Relaxed structures from a DFT study of an N vacancy near the interface of Si3N4 on the polar faces of GaN

They can include metastable forms and reference structures, such as a clean host or a free molecule. Learned potentials proposed many of the starting structures, and made any amorphous part.

A reaction's end (Ga75H23N145Si50, charge +1), relaxed in HSE06:
293
Lattice="11.4786 0 0 -0.4415 11.4701 0 -0.2932 -0.2245 23.9293" pbc="T T T"
H 7.262 10.294 0.028
N 10.166 1.224 0.448
N 0.036 6.62 0.535
N 9.185 4.394 0.677
N 7 1.957 0.822
N 3.846 2.704 0.836
N 0.772 3.553 0.827
N 6.138 4.972 0.759
N 2.175 8.854 0.827
N 10.544 9.628 0.793
N 4.309 11.083 0.778
N 1.693 0.421 0.865
N 3.071 5.763 0.874
N 8.311 7.35 0.932
N 5.272 8.073 0.9
N 7.426 10.396 1.017
Ga 8.746 2.489 1.246
Ga 1.798 7.023 1.334
Ga 10.142 7.83 1.339
Ga 9.239 10.965 1.319
Ga 6.533 0.262 1.446
Ga 0.41 1.671 1.353
Ga 5.696 3.166 1.403
Ga 10.956 4.856 1.39
Ga 7.851 5.551 1.446
Ga 4.766 6.253 1.408
Ga 0.847 10.172 1.39
Ga 3.383 0.894 1.451
Ga 2.59 4.072 1.454
Ga 3.923 9.333 1.49
Ga 7.005 8.609 1.56
N 0.361 1.723 3.337
N 8.805 2.492 3.272
N 10.975 4.8 3.31
N 1.722 7.084 3.324
N 10.119 7.827 3.316
N 9.228 10.923 3.31
N 6.539 0.185 3.405
N 3.479 0.936 3.409
N 5.661 3.253 3.37
N 2.579 3.989 3.401
N 7.884 5.537 3.374
N 4.833 6.309 3.384
N 3.916 9.357 3.414
N 0.816 10.107 3.372
N 7.011 8.605 3.47
Ga 7.018 1.987 3.949
Ga -0.013 6.56 3.939
Ga 1.687 0.436 3.984
Ga 10.098 1.227 3.991
Ga 3.909 2.722 4.021
Ga 0.815 3.487 3.98
Ga 9.22 4.255 3.967
Ga 6.113 5.018 4.016
Ga 3.043 5.792 3.958
Ga 8.352 7.319 3.99
Ga 2.129 8.851 4.014
Ga 10.535 9.632 3.97
Ga 7.461 10.422 4.008
Ga 5.234 8.076 4.053
Ga 4.35 11.149 4.055
N 7.013 1.98 5.929
N 0.828 3.476 5.941
N 9.223 4.269 5.928
N 3.05 5.787 5.933
N 0.004 6.506 5.87
N 1.685 0.425 5.971
N 10.098 1.207 5.96
N 3.911 2.727 5.977
N 6.134 5.027 5.966
N 8.354 7.335 5.959
N 5.236 8.092 5.994
N 2.129 8.864 5.972
N 10.521 9.597 5.974
N 7.46 10.411 5.967
N 4.347 11.15 6.002
Ga 10.162 7.769 6.414
Ga 6.56 0.208 6.599
Ga 3.446 0.952 6.617
Ga 0.386 1.71 6.621
Ga 8.765 2.485 6.578
Ga 5.68 3.236 6.585
Ga 2.589 4.009 6.585
Ga 11 4.744 6.556
Ga 7.897 5.546 6.561
Ga 4.8 6.293 6.591
Ga 1.745 7.063 6.555
Ga 7.009 8.63 6.568
Ga 3.894 9.367 6.608
Ga 0.8 10.125 6.637
Ga 9.215 10.903 6.625
H 10.431 7.306 8.044
N 8.74 2.539 8.533
N 5.669 3.254 8.54
N 2.585 4.018 8.549
N 11.008 4.728 8.519
N 7.909 5.627 8.509
N 4.802 6.3 8.544
N 1.744 7.083 8.509
N 6.966 8.671 8.52
N 6.533 0.212 8.565
N 3.434 0.963 8.576
N 0.388 1.715 8.599
N 3.859 9.368 8.552
N 0.747 10.116 8.623
N 9.183 10.99 8.582
Ga 9.206 4.323 9.134
Ga 0.049 6.474 9.093
Ga 5.194 8.102 9.146
Ga 10.067 1.294 9.203
Ga 6.984 1.995 9.192
Ga 3.9 2.75 9.213
Ga 0.858 3.482 9.244
Ga 6.128 5.025 9.165
Ga 3.04 5.789 9.196
Ga 8.172 7.392 9.223
H 9.633 8.492 9.244
Ga 2.107 8.86 9.236
Ga 7.431 10.44 9.212
Ga 4.309 11.148 9.183
Ga 1.705 0.439 9.291
Ga 10.496 9.889 9.459
N -0.102 6.678 10.986
N 10.049 1.272 11.144
N 9.184 4.363 11.053
N 6.129 4.995 11.111
N 2.988 5.82 11.139
N 8.308 7.381 11.093
N 5.232 8.062 11.081
N 4.27 11.101 11.118
N 6.983 1.979 11.157
N 3.887 2.77 11.166
N 0.82 3.552 11.233
N 2.125 8.853 11.186
N 7.425 10.416 11.18
N 1.709 0.441 11.263
N 10.543 9.816 11.435
Ga 10.944 4.89 11.645
Ga 6.461 0.178 11.728
Ga 8.759 2.587 11.707
Ga 4.783 6.264 11.716
Ga 10.069 7.941 11.74
Ga 6.968 8.621 11.744
Ga 5.653 3.226 11.784
Ga 7.848 5.62 11.755
Ga 1.654 7.074 11.805
Ga 3.916 9.294 11.762
Ga 3.481 0.978 11.865
Ga 0.344 1.73 11.852
Ga 2.598 4.066 11.928
Ga 9.095 11.059 11.951
Ga 0.936 10.135 12.065
H 3.715 1.119 13.444
H 0.211 1.524 13.392
N 6.105 0.031 13.561
N 8.937 2.961 13.556
N 10.793 5.208 13.573
N 5.009 6.099 13.605
N 9.982 7.81 13.627
N 6.97 8.279 13.612
N 8.072 5.772 13.655
N 1.381 7.142 13.723
N 4.049 8.679 13.745
N 2.947 4.284 13.799
N 5.572 3.135 13.873
N 9.022 0.012 13.958
H -0.017 4.541 13.992
N 1.568 9.822 13.974
H 6.541 3.389 14.091
Si 9.154 4.578 14.09
H 4.252 9.608 14.14
Si 8.389 7.416 14.164
Si 5.483 7.605 14.208
Si -0.23 6.84 14.268
Si 4.548 4.647 14.367
H 0.454 2.659 14.464
Si 2.375 8.337 14.487
H 9.319 10.99 14.514
Si 5.605 1.35 14.604
Si 6.952 11.195 14.64
Si 8.835 1.736 14.733
N 0.553 3.411 15.147
N 7.258 1.388 15.303
Si 2.175 3.915 15.273
Si 0.894 10.602 15.269
N 1.519 0.808 15.514
N 9.216 4.329 15.75
N 10.669 10.651 15.682
N 3.367 2.744 15.843
N 4.656 0.47 15.907
N 10.108 1.844 15.911
N 5.686 7.648 15.912
N 8.463 7.86 15.862
N 6.58 10.177 15.93
N -0.396 6.786 16.012
N 4.698 4.832 16.093
Si 10.624 3.465 16.176
N 2.798 8.04 16.17
Si -0.099 0.806 16.292
Si 3.02 1.183 16.282
H 9.047 5.108 16.371
N 1.946 5.259 16.401
Si 7.031 8.59 16.444
Si 9.801 7.582 16.904
Si 4.369 7.928 16.907
N 1.281 10.025 16.899
Si 5.266 10.867 16.927
Si 4.529 3.34 16.988
H 6.413 2.055 17.076
Si 3.438 5.393 17.209
Si 0.491 5.752 17.157
Si -0.371 10.197 17.304
N 4.236 9.577 17.522
N 11.075 4.214 17.617
Si 2.504 9.162 17.603
N 5.68 2.352 17.723
H 6.811 6.048 17.843
N 2.587 1.357 17.925
N 10.297 8.912 17.94
N -0.146 0.313 18.007
N 9.4 6.427 18.09
N 4.056 6.698 18.104
N 6.839 0.118 18.177
N 3.492 4.002 18.204
N 7.079 8.769 18.154
H 2.048 0.613 18.339
N 0.601 6.749 18.585
H 8.73 2.146 18.71
Si 7.929 5.988 18.799
Si 2.676 2.725 18.943
Si 7.364 10.36 18.882
N 9.655 2.208 19.122
Si 10.065 3.888 19.054
Si 5.894 1.274 19.157
N 8.359 4.424 19.34
N 2.109 8.842 19.334
Si 10.364 0.682 19.424
Si 10.568 6.511 19.377
N 8.976 10.671 19.499
Si 10.105 9.295 19.642
Si 6.502 8.12 19.719
Si 4.275 6.273 19.825
Si 1.603 7.261 19.936
N 4.979 -0.078 19.955
N 1.306 3.025 19.97
N 3.826 2.281 20.114
N 10.935 4.977 20.077
N 5.426 4.898 20.178
N 7.497 6.855 20.248
N 2.563 5.856 20.269
N 9.893 7.77 20.319
N 4.895 7.92 20.27
N 6.641 9.748 20.319
N 6.402 2.475 20.364
Si 7.111 4.042 20.435
N 2.142 0.312 20.501
Si 1.131 4.654 20.611
N -0.026 9.884 20.588
Si 1.719 10.057 20.576
Si 3.775 0.721 20.8
Si 4.899 3.357 20.756
Si 4.783 9.732 20.802
N 10.994 0.927 21.139
Si 1.135 1.593 21.051
H -0.382 10.697 21.104
N 0.694 7.355 21.546
Si 8.69 7.366 21.47
H 0.149 8.215 21.497
N 3.141 9.879 21.67
Si 7.263 10.083 21.917
N 8.374 0.269 22.155
N 7.365 4.295 22.172
N 0.776 4.821 22.32
N 8.197 8.731 22.329
N 4.52 3.623 22.414
N 9.545 6.017 22.36
N 5.532 10.137 22.403
H 7.57 0.816 22.478
N 4.077 0.928 22.475
Si 9.811 1.247 22.501
N 1.681 2.291 22.536
N 10.125 3.022 22.524
H 5.488 6.11 22.566
Si -0.168 6.224 22.633
Si 8.971 4.385 22.83
Si 5.788 4.712 22.934
Si 3.431 2.395 23.042
Si 0.384 3.341 23.034
Si 4.056 10.819 22.954
H 1.94 8.649 23.736
H 10.181 9.391 23.703
H 5.021 7.907 23.812
H 7.966 7.289 23.852
